Relaxed structures from a DFT study of Mo on Ag's site in Ag (Fm-3m)

They can include metastable forms and reference structures, such as a clean host or a free molecule. Learned potentials proposed many of the starting structures, and made any amorphous part.

A periodic cell (Ag107Mo, net moment 2.7 μB), relaxed in PBEsol:
108
Lattice="0 -12.1608 0 -12.1608 0 0 0 0 -12.1608" pbc="T T T"
Ag 0 -12.155 -12.155
Ag -10.14 -10.134 -12.155
Ag -2.021 -10.134 -12.155
Ag 0 -8.113 -12.155
Ag -10.14 -12.155 -10.134
Ag -2.021 -12.155 -10.134
Ag -8.102 -10.134 -10.134
Ag -4.059 -10.134 -10.134
Mo 0 -10.134 -10.134
Ag -10.14 -8.113 -10.134
Ag -6.08 -8.106 -10.134
Ag -2.021 -8.113 -10.134
Ag -8.107 -6.081 -10.134
Ag -4.053 -6.081 -10.134
Ag 0 -6.075 -10.134
Ag -10.133 -4.054 -10.134
Ag -6.08 -4.054 -10.134
Ag -2.028 -4.054 -10.134
Ag -8.107 -2.027 -10.134
Ag -4.053 -2.027 -10.134
Ag 0 -2.032 -10.134
Ag -6.08 -0.001 -10.134
Ag 0 -12.155 -8.113
Ag -10.14 -10.134 -8.113
Ag -6.08 -10.134 -8.106
Ag -2.021 -10.134 -8.113
Ag -8.108 -8.108 -8.108
Ag -4.053 -8.108 -8.108
Ag 0 -8.113 -8.113
Ag -10.135 -6.081 -8.108
Ag -6.08 -6.081 -8.107
Ag -2.026 -6.081 -8.108
Ag -8.108 -4.054 -8.107
Ag -4.053 -4.054 -8.107
Ag 0 -4.054 -8.106
Ag -10.135 -2.026 -8.108
Ag -6.08 -2.026 -8.107
Ag -2.026 -2.026 -8.108
Ag -8.108 0.001 -8.108
Ag -4.053 0.001 -8.108
Ag -8.107 -10.134 -6.081
Ag -4.053 -10.134 -6.081
Ag 0 -10.134 -6.075
Ag -10.135 -8.108 -6.081
Ag -6.08 -8.107 -6.081
Ag -2.026 -8.108 -6.081
Ag -8.107 -6.081 -6.081
Ag -4.053 -6.081 -6.081
Ag 0 -6.081 -6.081
Ag -10.134 -4.054 -6.081
Ag -6.08 -4.054 -6.081
Ag -2.027 -4.054 -6.081
Ag -8.107 -2.027 -6.081
Ag -4.053 -2.027 -6.081
Ag 0 -2.027 -6.081
Ag -10.135 0.001 -6.081
Ag -6.08 0 -6.081
Ag -2.026 0.001 -6.081
Ag -10.133 -10.134 -4.054
Ag -6.08 -10.134 -4.054
Ag -2.028 -10.134 -4.054
Ag -8.108 -8.107 -4.054
Ag -4.053 -8.107 -4.054
Ag 0 -8.106 -4.054
Ag -10.134 -6.081 -4.054
Ag -6.08 -6.081 -4.054
Ag -2.027 -6.081 -4.054
Ag -8.108 -4.054 -4.054
Ag -4.053 -4.054 -4.054
Ag 0 -4.054 -4.054
Ag -10.134 -2.026 -4.054
Ag -6.08 -2.026 -4.054
Ag -2.027 -2.026 -4.054
Ag -8.108 0 -4.054
Ag -4.053 0 -4.054
Ag 0 -0.001 -4.054
Ag -8.107 -10.134 -2.027
Ag -4.053 -10.134 -2.027
Ag 0 -10.134 -2.032
Ag -10.135 -8.108 -2.026
Ag -6.08 -8.107 -2.026
Ag -2.026 -8.108 -2.026
Ag -8.107 -6.081 -2.027
Ag -4.053 -6.081 -2.027
Ag 0 -6.081 -2.027
Ag -10.134 -4.054 -2.026
Ag -6.08 -4.054 -2.026
Ag -2.027 -4.054 -2.026
Ag -8.107 -2.027 -2.027
Ag -4.053 -2.027 -2.027
Ag 0 -2.027 -2.027
Ag -10.135 0.001 -2.026
Ag -6.08 0 -2.026
Ag -2.026 0.001 -2.026
Ag -6.08 -10.134 -0.001
Ag -8.108 -8.108 0.001
Ag -4.053 -8.108 0.001
Ag -10.135 -6.081 0.001
Ag -6.08 -6.081 0
Ag -2.026 -6.081 0.001
Ag -8.108 -4.054 0
Ag -4.053 -4.054 0
Ag 0 -4.054 -0.001
Ag -10.135 -2.026 0.001
Ag -6.08 -2.026 0
Ag -2.026 -2.026 0.001
Ag -8.108 0.001 0.001
Ag -4.053 0.001 0.001

A periodic cell (Ag107Mo, net moment 3.5 μB), relaxed in r2SCAN:
108
Lattice="0 -12.3149 0 -12.3149 0 0 0 0 -12.3149" pbc="T T T"
Ag -8.209 -10.262 -10.262
Ag -4.106 -10.262 -10.262
Mo 0 -10.262 -10.262
Ag -10.256 -8.204 -10.262
Ag -6.157 -8.211 -10.262
Ag -2.059 -8.204 -10.262
Ag -8.207 -6.155 -10.262
Ag -4.108 -6.155 -10.262
Ag 0 -6.157 -10.262
Ag -10.263 -4.105 -10.262
Ag -6.157 -4.105 -10.262
Ag -2.052 -4.105 -10.262
Ag -8.207 -2.055 -10.262
Ag -4.108 -2.055 -10.262
Ag 0 -2.053 -10.262
Ag -10.256 -0.006 -10.262
Ag -6.157 0.001 -10.262
Ag -2.059 -0.006 -10.262
Ag -10.256 -10.262 -8.204
Ag -6.157 -10.262 -8.211
Ag -2.059 -10.262 -8.204
Ag -8.207 -8.209 -8.209
Ag -4.108 -8.209 -8.209
Ag 0 -8.204 -8.204
Ag -10.261 -6.155 -8.209
Ag -6.157 -6.157 -8.209
Ag -2.054 -6.155 -8.209
Ag -8.209 -4.105 -8.209
Ag -4.106 -4.105 -8.209
Ag 0 -4.105 -8.211
Ag -10.261 -2.055 -8.209
Ag -6.157 -2.053 -8.209
Ag -2.054 -2.055 -8.209
Ag -8.207 -0.001 -8.209
Ag -4.108 -0.001 -8.209
Ag 0 -0.006 -8.204
Ag -8.207 -10.262 -6.155
Ag -4.108 -10.262 -6.155
Ag 0 -10.262 -6.157
Ag -10.261 -8.209 -6.155
Ag -6.157 -8.209 -6.157
Ag -2.054 -8.209 -6.155
Ag -8.209 -6.157 -6.157
Ag -4.106 -6.157 -6.157
Ag 0 -6.155 -6.155
Ag -10.262 -4.105 -6.157
Ag -6.157 -4.105 -6.157
Ag -2.053 -4.105 -6.157
Ag -8.209 -2.053 -6.157
Ag -4.106 -2.053 -6.157
Ag 0 -2.055 -6.155
Ag -10.261 -0.001 -6.155
Ag -6.157 -0.001 -6.157
Ag -2.054 -0.001 -6.155
Ag -10.263 -10.262 -4.105
Ag -6.157 -10.262 -4.105
Ag -2.052 -10.262 -4.105
Ag -8.209 -8.209 -4.105
Ag -4.106 -8.209 -4.105
Ag 0 -8.211 -4.105
Ag -10.262 -6.157 -4.105
Ag -6.157 -6.157 -4.105
Ag -2.053 -6.157 -4.105
Ag -8.21 -4.105 -4.105
Ag -4.105 -4.105 -4.105
Ag 0 -4.105 -4.105
Ag -10.262 -2.053 -4.105
Ag -6.157 -2.053 -4.105
Ag -2.053 -2.053 -4.105
Ag -8.209 -0.001 -4.105
Ag -4.106 -0.001 -4.105
Ag 0 0.001 -4.105
Ag -8.207 -10.262 -2.055
Ag -4.108 -10.262 -2.055
Ag 0 -10.262 -2.053
Ag -10.261 -8.209 -2.055
Ag -6.157 -8.209 -2.053
Ag -2.054 -8.209 -2.055
Ag -8.209 -6.157 -2.053
Ag -4.106 -6.157 -2.053
Ag 0 -6.155 -2.055
Ag -10.262 -4.105 -2.053
Ag -6.157 -4.105 -2.053
Ag -2.053 -4.105 -2.053
Ag -8.209 -2.053 -2.053
Ag -4.106 -2.053 -2.053
Ag 0 -2.055 -2.055
Ag -10.261 -0.001 -2.055
Ag -6.157 -0.001 -2.053
Ag -2.054 -0.001 -2.055
Ag -10.256 -10.262 -0.006
Ag -6.157 -10.262 0.001
Ag -2.059 -10.262 -0.006
Ag -8.207 -8.209 -0.001
Ag -4.108 -8.209 -0.001
Ag 0 -8.204 -0.006
Ag -10.261 -6.155 -0.001
Ag -6.157 -6.157 -0.001
Ag -2.054 -6.155 -0.001
Ag -8.209 -4.105 -0.001
Ag -4.106 -4.105 -0.001
Ag 0 -4.105 0.001
Ag -10.261 -2.055 -0.001
Ag -6.157 -2.053 -0.001
Ag -2.054 -2.055 -0.001
Ag -8.207 -0.001 -0.001
Ag -4.108 -0.001 -0.001
Ag 0 -0.006 -0.006

A periodic cell (Ag107Mo, net moment 3.4 μB), relaxed in RPBE:
108
Lattice="0 -12.6344 0 -12.6344 0 0 0 0 -12.6344" pbc="T T T"
Ag 0 -12.628 -12.628
Ag -10.535 -10.529 -12.628
Ag -2.099 -10.529 -12.628
Ag 0 -8.429 -12.628
Ag -10.535 -12.628 -10.529
Ag -2.099 -12.628 -10.529
Ag -8.421 -10.529 -10.529
Ag -4.213 -10.529 -10.529
Mo 0 -10.529 -10.529
Ag -10.535 -8.429 -10.529
Ag -6.317 -8.424 -10.529
Ag -2.099 -8.429 -10.529
Ag -8.424 -6.318 -10.529
Ag -4.211 -6.318 -10.529
Ag 0 -6.315 -10.529
Ag -10.529 -4.211 -10.529
Ag -6.317 -4.211 -10.529
Ag -2.105 -4.211 -10.529
Ag -8.424 -2.105 -10.529
Ag -4.211 -2.105 -10.529
Ag 0 -2.108 -10.529
Ag -6.317 0.001 -10.529
Ag 0 -12.628 -8.429
Ag -10.535 -10.529 -8.429
Ag -6.317 -10.529 -8.424
Ag -2.099 -10.529 -8.429
Ag -8.422 -8.423 -8.423
Ag -4.212 -8.423 -8.423
Ag 0 -8.429 -8.429
Ag -10.529 -6.317 -8.423
Ag -6.317 -6.317 -8.423
Ag -2.106 -6.317 -8.423
Ag -8.423 -4.211 -8.423
Ag -4.212 -4.211 -8.423
Ag 0 -4.211 -8.424
Ag -10.529 -2.106 -8.423
Ag -6.317 -2.106 -8.423
Ag -2.106 -2.106 -8.423
Ag -8.422 0 -8.423
Ag -4.212 0 -8.423
Ag -8.424 -10.529 -6.318
Ag -4.211 -10.529 -6.318
Ag 0 -10.529 -6.315
Ag -10.529 -8.423 -6.317
Ag -6.317 -8.423 -6.317
Ag -2.106 -8.423 -6.317
Ag -8.423 -6.317 -6.317
Ag -4.211 -6.317 -6.317
Ag 0 -6.318 -6.318
Ag -10.529 -4.211 -6.317
Ag -6.317 -4.211 -6.318
Ag -2.106 -4.211 -6.317
Ag -8.423 -2.106 -6.317
Ag -4.211 -2.106 -6.317
Ag 0 -2.105 -6.318
Ag -10.529 0 -6.317
Ag -6.317 0 -6.317
Ag -2.106 0 -6.317
Ag -10.529 -10.529 -4.211
Ag -6.317 -10.529 -4.211
Ag -2.105 -10.529 -4.211
Ag -8.423 -8.423 -4.211
Ag -4.212 -8.423 -4.211
Ag 0 -8.424 -4.211
Ag -10.529 -6.317 -4.211
Ag -6.317 -6.318 -4.211
Ag -2.106 -6.317 -4.211
Ag -8.423 -4.211 -4.211
Ag -4.211 -4.211 -4.211
Ag 0 -4.211 -4.211
Ag -10.529 -2.106 -4.211
Ag -6.317 -2.105 -4.211
Ag -2.106 -2.106 -4.211
Ag -8.423 0 -4.211
Ag -4.212 0 -4.211
Ag 0 0.001 -4.211
Ag -8.424 -10.529 -2.105
Ag -4.211 -10.529 -2.105
Ag 0 -10.529 -2.108
Ag -10.529 -8.423 -2.106
Ag -6.317 -8.423 -2.106
Ag -2.106 -8.423 -2.106
Ag -8.423 -6.317 -2.106
Ag -4.211 -6.317 -2.106
Ag 0 -6.318 -2.105
Ag -10.529 -4.211 -2.106
Ag -6.317 -4.211 -2.105
Ag -2.106 -4.211 -2.106
Ag -8.423 -2.106 -2.106
Ag -4.211 -2.106 -2.106
Ag 0 -2.105 -2.105
Ag -10.529 0 -2.106
Ag -6.317 0 -2.106
Ag -2.106 0 -2.106
Ag -6.317 -10.529 0.001
Ag -8.422 -8.423 0
Ag -4.212 -8.423 0
Ag -10.529 -6.317 0
Ag -6.317 -6.317 0
Ag -2.106 -6.317 0
Ag -8.423 -4.211 0
Ag -4.212 -4.211 0
Ag 0 -4.211 0.001
Ag -10.529 -2.106 0
Ag -6.317 -2.106 0
Ag -2.106 -2.106 0
Ag -8.422 0 0
Ag -4.212 0 0
